Relaxed crystal structures

Sm2Ge2O7 (Fd-3m), relaxed in HSE06:
{"group": "Fd-3m", "origin": 2, "cell": {"a": 10.046}, "sites": [["Sm", "16d", 0.5, 0.5, 0.5], ["Ge", "16c", 0, 0, 0], ["O", "48f", 0.324, 0.125, 0.125], ["O", "8b", 0.375, 0.375, 0.375]]}

Gd2Ge2O7 (Fd-3m), relaxed in HSE06:
{"group": "Fd-3m", "origin": 2, "cell": {"a": 9.994}, "sites": [["Gd", "16d", 0.5, 0.5, 0.5], ["Ge", "16c", 0, 0, 0], ["O", "48f", 0.3247, 0.125, 0.125], ["O", "8b", 0.375, 0.375, 0.375]]}

Gd2Ge2O7 (P41212), relaxed in HSE06:
{"group": "P4_12_12", "cell": {"a": 6.895, "c": 12.556}, "sites": [["Gd", "8b", 0.1225, 0.3507, 0.1157], ["Ge", "8b", 0.0977, 0.1539, 0.6292], ["O", "4a", 0.8067, 0.8067, 0], ["O", "8b", 0.028, 0.0762, 0.8747], ["O", "8b", 0.0607, 0.6624, 0.1776], ["O", "8b", 0.1419, 0.3102, 0.2965]]}

Gd2Ge2O7 (C2/m), relaxed in HSE06:
{"group": "C2/m", "cell": {"a": 7.092, "b": 9.287, "c": 4.98, "beta": 102.09}, "sites": [["Gd", "4g", 0, 0.3059, 0], ["Ge", "4i", 0.226, 0, 0.4102], ["O", "2c", 0, 0, 0.5], ["O", "4i", 0.3937, 0, 0.721], ["O", "8j", 0.2389, 0.155, 0.2151]]}
